Relaxed structures from a DFT study of interstitial O at the coincidence interface of C54 TiSi2(001) with Ta-terminated WC-type TaN(0001)

They can include metastable forms and reference structures, such as a clean host or a free molecule. Learned potentials proposed many of the starting structures, and made any amorphous part.

A slab (N57OSi84Ta76Ti42), relaxed in r2SCAN with the first 59 atoms held:
260
Lattice="11.873 4.1324 0 2.3153 12.3972 0 0 0 34.83" pbc="T T F"
N 11.844 4.145 13.745
N 8.96 4.377 13.738
N 6.085 4.59 13.733
N 10.556 6.762 13.746
N 7.686 6.989 13.722
N 4.837 7.207 13.717
N 1.982 7.398 13.747
N 12.201 9.172 13.735
N 6.466 9.595 13.705
N 3.54 9.807 13.711
N 9.671 14.342 13.713
N 4.454 2.196 13.775
N 1.575 2.393 13.783
N 3.201 4.788 13.755
N 9.325 9.377 13.777
N 10.945 11.767 13.788
N 8.063 11.978 13.762
N 5.159 12.203 13.761
N 12.563 14.166 13.763
Ta 7.452 3.585 15.12
Ta 4.952 8.907 15.101
Ta 4.6 3.892 15.247
Ta 1.677 4.059 15.21
Ta 11.893 5.793 15.221
Ta 8.993 6.063 15.205
Ta 6.201 6.26 15.228
Ta 3.402 6.442 15.21
Ta 10.73 8.451 15.205
Ta 7.803 8.623 15.22
Ta 2.095 9.028 15.248
Ta 12.369 10.837 15.216
Ta 6.556 11.261 15.179
Ta 3.634 11.432 15.209
Ta 11.091 13.462 15.218
Ta 8.157 13.649 15.183
Ta 2.965 1.464 15.34
Ta 9.436 11.041 15.331
Ta 12.641 15.888 15.252
Si 10.111 5.504 17.448
Si 2.297 7.098 17.423
Si 11.968 9.564 17.449
Si 7.32 9.838 17.435
Si 5.025 10.939 17.399
Si 9.688 13.972 17.405
Si 5.088 2.686 17.46
Si 5.08 5.472 17.479
Si 7.348 7.04 17.46
Si 12.4 7.008 17.458
Ti 7.539 4.386 17.619
Ti 4.884 8.118 17.614
Si 2.646 9.87 17.597
Si 12.076 15.005 17.581
Ti 2.792 4.176 17.679
Ti 9.619 8.371 17.657
Ti 11.904 12.332 17.666
Ti 2.766 12.532 17.655
Ti 7.364 12.45 17.655
Si 2.771 1.491 17.88
Si 9.625 11.016 17.877
Ta 2.973 1.469 6.51
Ta 7.47 3.642 6.503
Ta 4.588 3.86 6.507
Ta 1.707 4.078 6.51
Ta 11.966 5.819 6.509
Ta 9.086 6.036 6.504
Ta 6.204 6.253 6.501
Ta 3.323 6.47 6.504
Ta 10.701 8.429 6.508
Ta 7.821 8.647 6.503
Ta 4.939 8.864 6.5
Ta 2.058 9.081 6.504
Ta 12.316 10.82 6.508
Ta 9.436 11.039 6.509
Ta 6.555 11.258 6.506
Ta 3.674 11.475 6.506
Ta 11.05 13.43 6.507
Ta 8.169 13.648 6.508
Ta 12.666 15.823 6.506
N 4.471 2.192 7.983
N 1.591 2.411 7.985
N 11.849 4.152 7.981
N 8.969 4.368 7.977
N 6.086 4.585 7.976
N 3.206 4.802 7.981
N 10.585 6.762 7.981
N 7.704 6.979 7.975
N 4.822 7.195 7.974
N 1.941 7.413 7.979
N 12.2 9.153 7.983
N 9.32 9.373 7.981
N 6.439 9.59 7.975
N 3.556 9.807 7.976
N 10.934 11.763 7.983
N 8.055 11.981 7.982
N 5.172 12.2 7.981
N 12.549 14.155 7.979
N 9.668 14.371 7.98
Ta 2.971 1.469 9.411
Ta 7.468 3.642 9.397
Ta 4.586 3.859 9.404
Ta 1.706 4.077 9.408
Ta 11.964 5.819 9.407
Ta 9.084 6.036 9.399
Ta 6.204 6.253 9.395
Ta 3.322 6.469 9.399
Ta 10.7 8.429 9.405
Ta 7.821 8.647 9.398
Ta 4.939 8.864 9.392
Ta 2.058 9.08 9.4
Ta 12.316 10.82 9.406
Ta 9.436 11.039 9.409
Ta 6.554 11.258 9.401
Ta 3.672 11.475 9.401
Ta 11.05 13.429 9.404
Ta 8.168 13.647 9.404
Ta 12.665 15.823 9.402
N 4.823 7.195 10.845
N 6.442 9.592 10.847
N 3.555 9.808 10.849
N 4.466 2.191 10.867
N 1.59 2.409 10.869
N 11.846 4.152 10.86
N 8.968 4.368 10.852
N 6.084 4.584 10.852
N 3.205 4.799 10.859
N 10.582 6.762 10.859
N 7.703 6.98 10.851
N 1.944 7.412 10.858
N 12.2 9.154 10.862
N 9.322 9.376 10.861
N 10.935 11.761 10.865
N 8.057 11.98 10.861
N 5.171 12.204 10.863
N 12.551 14.155 10.859
N 9.668 14.368 10.854
Ta 2.965 1.468 12.334
Ta 7.467 3.639 12.291
Ta 4.583 3.855 12.313
Ta 1.704 4.075 12.317
Ta 11.957 5.819 12.316
Ta 9.082 6.037 12.303
Ta 6.2 6.252 12.294
Ta 3.327 6.464 12.304
Ta 10.699 8.433 12.312
Ta 7.825 8.654 12.299
Ta 4.942 8.866 12.281
Ta 2.059 9.081 12.308
Ta 12.321 10.821 12.314
Ta 9.443 11.039 12.332
Ta 6.557 11.261 12.303
Ta 3.67 11.477 12.304
Ta 11.054 13.424 12.311
Ta 8.168 13.643 12.307
Ta 12.662 15.821 12.311
Ti 3.792 6.251 19.618
Ti 8.611 6.255 19.618
Si 8.683 3.511 19.709
Si 6.183 4.844 19.686
Si 10.968 4.835 19.72
Si 1.407 4.875 19.685
Si 10.995 7.622 19.675
Si 6.228 7.658 19.692
Si 3.728 8.994 19.704
Ti 6.156 10.38 19.7
Si 13.295 11.81 19.719
Ti 8.563 14.519 19.716
Ti 1.456 2.141 19.8
Si 3.913 3.471 19.778
Si 8.492 9.03 19.773
Ti 10.948 10.358 19.796
Si 3.855 11.779 19.792
Si 8.535 11.795 19.832
Si 6.189 13.103 19.834
Si 10.864 13.126 19.807
Ti 13.299 14.52 19.778
Si 3.791 4.879 21.83
Si 8.55 4.875 21.833
Ti 6.2 6.246 21.832
Ti 1.427 6.254 21.845
Si 3.84 7.63 21.82
Si 8.606 7.627 21.834
Si 6.132 8.973 21.849
Si 1.45 0.722 21.9
Ti 3.86 2.121 21.919
Si 1.501 3.544 21.886
Si 6.274 3.527 21.869
Ti 10.974 6.244 21.857
Si 10.9 8.954 21.881
Ti 3.789 10.368 21.879
Ti 8.539 10.378 21.918
Si 6.204 11.743 21.913
Si 10.942 11.78 21.897
Si 8.513 13.149 21.922
Si 13.264 13.124 21.884
Ti 10.919 14.544 21.891
Si 13.321 15.91 21.893
Si 4.975 6.937 23.945
Si 0.301 1.425 24.025
Si 2.597 2.789 23.991
Si 7.352 2.797 24.023
Ti 5.002 4.185 23.981
Ti 9.76 4.181 23.999
Si 2.661 5.578 23.962
Si 7.413 5.565 24.002
Si 9.721 6.91 23.962
Ti 2.632 8.321 23.987
Ti 7.386 8.32 23.986
Ti 12.133 8.305 24.006
Si 5.037 9.719 23.968
Si 9.797 9.695 23.991
Si 2.574 11.075 24.022
Si 12.096 11.054 23.983
Ti 4.986 12.453 24.019
Ti 9.745 12.461 24.031
Si 12.149 13.846 23.995
Si 7.344 11.072 24.066
Si 7.393 13.836 24.055
Si 2.658 1.452 26.14
Si 4.959 2.836 26.146
Ti 2.613 4.185 26.103
Si 4.99 5.626 26.087
Si 9.735 5.588 26.114
Si 2.574 6.929 26.117
Si 7.297 6.931 26.138
Si 12.074 6.932 26.15
Ti 5.004 8.332 26.081
Ti 9.751 8.281 26.096
Si 2.677 9.69 26.142
Si 12.182 9.698 26.124
Si 5.025 11.04 26.119
Si 9.789 11.028 26.126
Ti 12.122 12.444 26.122
Si 12.083 15.19 26.145
Ti 7.358 4.183 26.201
Si 7.447 9.68 26.165
Ti 2.597 12.443 26.229
Si 9.749 13.812 26.209
Ti 7.391 12.463 26.261
Ti 6.2 2.304 28.235
Si 5.994 5.008 28.217
Si 1.536 7.746 28.249
Si 8.698 11.434 28.25
Ti 1.386 2.086 28.252
Si 8.732 3.432 28.334
Si 3.815 3.581 28.282
Si 1.404 4.8 28.267
Si 10.734 4.98 28.251
Ti 3.745 6.275 28.279
Ti 8.491 6.278 28.263
Si 6.113 7.689 28.283
Si 10.944 7.704 28.303
Si 3.856 8.967 28.28
Ti 6.257 10.375 28.266
Ti 11.037 10.397 28.258
Si 4.036 11.659 28.253
Si 6.014 13.3 28.283
Si 11.04 13.277 28.261
Ti 13.382 14.579 28.254
Si 8.723 8.932 28.355
O 10.037 12.152 29.188

A slab (N57OSi84Ta76Ti42), relaxed in r2SCAN with the first 59 atoms held:
260
Lattice="11.873 4.1324 0 2.3153 12.3972 0 0 0 34.83" pbc="T T F"
N 11.844 4.145 13.745
N 8.96 4.377 13.738
N 6.085 4.59 13.733
N 10.556 6.762 13.746
N 7.686 6.989 13.722
N 4.837 7.207 13.717
N 1.982 7.398 13.747
N 12.201 9.172 13.735
N 6.466 9.595 13.705
N 3.54 9.807 13.711
N 9.671 14.342 13.713
N 4.454 2.196 13.775
N 1.575 2.393 13.783
N 3.201 4.788 13.755
N 9.325 9.377 13.777
N 10.945 11.767 13.788
N 8.063 11.978 13.762
N 5.159 12.203 13.761
N 12.563 14.166 13.763
Ta 7.452 3.585 15.12
Ta 4.952 8.907 15.101
Ta 4.6 3.892 15.247
Ta 1.677 4.059 15.21
Ta 11.893 5.793 15.221
Ta 8.993 6.063 15.205
Ta 6.201 6.26 15.228
Ta 3.402 6.442 15.21
Ta 10.73 8.451 15.205
Ta 7.803 8.623 15.22
Ta 2.095 9.028 15.248
Ta 12.369 10.837 15.216
Ta 6.556 11.261 15.179
Ta 3.634 11.432 15.209
Ta 11.091 13.462 15.218
Ta 8.157 13.649 15.183
Ta 2.965 1.464 15.34
Ta 9.436 11.041 15.331
Ta 12.641 15.888 15.252
Si 10.111 5.504 17.448
Si 2.297 7.098 17.423
Si 11.968 9.564 17.449
Si 7.32 9.838 17.435
Si 5.025 10.939 17.399
Si 9.688 13.972 17.405
Si 5.088 2.686 17.46
Si 5.08 5.472 17.479
Si 7.348 7.04 17.46
Si 12.4 7.008 17.458
Ti 7.539 4.386 17.619
Ti 4.884 8.118 17.614
Si 2.646 9.87 17.597
Si 12.076 15.005 17.581
Ti 2.792 4.176 17.679
Ti 9.619 8.371 17.657
Ti 11.904 12.332 17.666
Ti 2.766 12.532 17.655
Ti 7.364 12.45 17.655
Si 2.771 1.491 17.88
Si 9.625 11.016 17.877
Ta 2.973 1.469 6.51
Ta 7.47 3.642 6.503
Ta 4.588 3.86 6.507
Ta 1.707 4.078 6.51
Ta 11.966 5.819 6.509
Ta 9.086 6.036 6.504
Ta 6.204 6.253 6.501
Ta 3.323 6.47 6.504
Ta 10.701 8.429 6.508
Ta 7.821 8.647 6.503
Ta 4.939 8.864 6.5
Ta 2.058 9.081 6.504
Ta 12.316 10.82 6.508
Ta 9.436 11.039 6.509
Ta 6.555 11.258 6.506
Ta 3.674 11.475 6.505
Ta 11.05 13.43 6.507
Ta 8.169 13.648 6.508
Ta 12.666 15.823 6.506
N 4.471 2.192 7.983
N 1.591 2.411 7.985
N 11.849 4.152 7.981
N 8.969 4.368 7.977
N 6.086 4.585 7.976
N 3.206 4.802 7.981
N 10.585 6.762 7.981
N 7.704 6.979 7.975
N 4.822 7.195 7.974
N 1.941 7.413 7.979
N 12.2 9.153 7.983
N 9.32 9.373 7.981
N 6.439 9.59 7.975
N 3.556 9.807 7.976
N 10.934 11.763 7.983
N 8.055 11.981 7.982
N 5.172 12.2 7.981
N 12.549 14.155 7.979
N 9.668 14.371 7.98
Ta 2.971 1.469 9.411
Ta 7.468 3.642 9.397
Ta 4.586 3.859 9.404
Ta 1.707 4.077 9.408
Ta 11.964 5.819 9.407
Ta 9.084 6.036 9.399
Ta 6.204 6.253 9.395
Ta 3.322 6.469 9.399
Ta 10.7 8.429 9.405
Ta 7.821 8.647 9.398
Ta 4.939 8.864 9.392
Ta 2.058 9.08 9.4
Ta 12.316 10.82 9.406
Ta 9.436 11.039 9.409
Ta 6.554 11.258 9.401
Ta 3.672 11.475 9.401
Ta 11.05 13.429 9.404
Ta 8.168 13.647 9.404
Ta 12.665 15.823 9.402
N 4.823 7.195 10.845
N 6.442 9.592 10.847
N 3.555 9.808 10.849
N 4.466 2.191 10.867
N 1.59 2.409 10.869
N 11.846 4.152 10.86
N 8.968 4.368 10.852
N 6.084 4.584 10.852
N 3.205 4.799 10.859
N 10.582 6.762 10.859
N 7.703 6.98 10.851
N 1.944 7.412 10.858
N 12.2 9.154 10.862
N 9.322 9.376 10.861
N 10.935 11.761 10.864
N 8.057 11.98 10.861
N 5.171 12.204 10.863
N 12.551 14.155 10.859
N 9.668 14.368 10.854
Ta 2.965 1.468 12.334
Ta 7.467 3.639 12.291
Ta 4.583 3.855 12.313
Ta 1.704 4.075 12.317
Ta 11.957 5.819 12.316
Ta 9.082 6.037 12.303
Ta 6.2 6.252 12.294
Ta 3.327 6.464 12.304
Ta 10.699 8.433 12.312
Ta 7.825 8.654 12.299
Ta 4.942 8.866 12.281
Ta 2.059 9.081 12.308
Ta 12.321 10.821 12.314
Ta 9.443 11.039 12.332
Ta 6.557 11.261 12.303
Ta 3.67 11.477 12.304
Ta 11.054 13.424 12.311
Ta 8.168 13.643 12.307
Ta 12.662 15.821 12.311
Ti 3.791 6.25 19.619
Ti 8.611 6.255 19.617
Si 8.684 3.512 19.706
Si 6.183 4.845 19.686
Si 10.97 4.838 19.721
Si 1.406 4.875 19.69
Si 10.998 7.623 19.679
Si 6.227 7.657 19.69
Si 3.728 8.992 19.704
Ti 6.155 10.381 19.697
Si 13.293 11.805 19.721
Ti 8.563 14.52 19.715
Ti 1.459 2.143 19.803
Si 3.915 3.475 19.781
Si 8.49 9.029 19.771
Ti 10.946 10.356 19.797
Si 3.855 11.782 19.795
Si 8.533 11.794 19.831
Si 6.19 13.105 19.834
Si 10.865 13.123 19.804
Ti 13.3 14.52 19.777
Si 3.788 4.878 21.841
Si 8.548 4.878 21.832
Ti 6.202 6.246 21.832
Si 3.844 7.626 21.824
Si 8.609 7.624 21.831
Si 6.128 8.973 21.842
Si 1.45 0.723 21.902
Ti 3.855 2.124 21.921
Si 1.504 3.545 21.897
Si 6.272 3.53 21.868
Ti 10.973 6.248 21.866
Ti 1.434 6.252 21.854
Si 10.899 8.953 21.888
Ti 3.788 10.367 21.881
Ti 8.543 10.375 21.916
Si 6.2 11.744 21.906
Si 10.944 11.777 21.894
Si 13.271 13.122 21.879
Si 8.516 13.152 21.916
Ti 10.917 14.546 21.884
Si 13.322 15.909 21.89
Si 4.974 6.923 23.949
Si 0.305 1.435 24.031
Si 2.598 2.796 24.012
Si 7.363 2.804 24.026
Ti 5.008 4.183 23.99
Ti 9.77 4.191 23.991
Si 2.663 5.574 23.996
Si 7.418 5.567 23.997
Si 9.721 6.93 23.975
Ti 2.63 8.315 23.991
Ti 7.377 8.311 23.971
Ti 12.129 8.314 24.017
Si 5.032 9.71 23.97
Si 9.795 9.696 24.008
Si 2.579 11.076 24.029
Si 7.343 11.07 24.041
Si 12.095 11.053 23.983
Ti 4.984 12.453 24.018
Ti 9.746 12.457 24.022
Si 7.393 13.837 24.036
Si 12.143 13.842 23.976
Si 2.67 1.447 26.147
Si 5.007 2.808 26.145
Si 4.974 5.6 26.105
Si 9.743 5.577 26.106
Si 2.567 6.945 26.142
Si 7.298 6.945 26.115
Si 12.093 6.943 26.141
Ti 5.003 8.316 26.087
Ti 9.732 8.287 26.148
Si 2.685 9.69 26.145
Si 7.426 9.69 26.123
Si 12.157 9.722 26.14
Si 5.02 11.037 26.127
Si 9.743 11.03 26.14
Ti 12.132 12.458 26.096
Si 12.121 15.174 26.108
Ti 2.621 4.178 26.165
Ti 7.386 4.185 26.218
Ti 2.609 12.452 26.23
Ti 7.382 12.46 26.211
Si 9.806 13.823 26.171
Ti 1.387 2.116 28.245
Si 8.793 3.373 28.249
Si 1.317 4.808 28.245
Si 5.967 4.992 28.245
Ti 8.448 6.184 28.194
Ti 8.572 14.503 28.242
Ti 13.394 14.569 28.25
Si 3.938 3.433 28.279
Si 10.741 5.007 28.266
Ti 3.719 6.25 28.269
Si 6.131 7.66 28.293
Si 3.883 8.937 28.298
Si 8.654 9.045 28.345
Ti 6.282 10.364 28.257
Ti 10.987 10.413 28.323
Si 4.01 11.637 28.266
Si 8.706 11.688 28.253
Si 13.282 11.89 28.29
Si 11.005 13.108 28.315
Si 5.997 13.205 28.289
Si 10.933 7.701 28.353
O 10.107 8.866 29.462
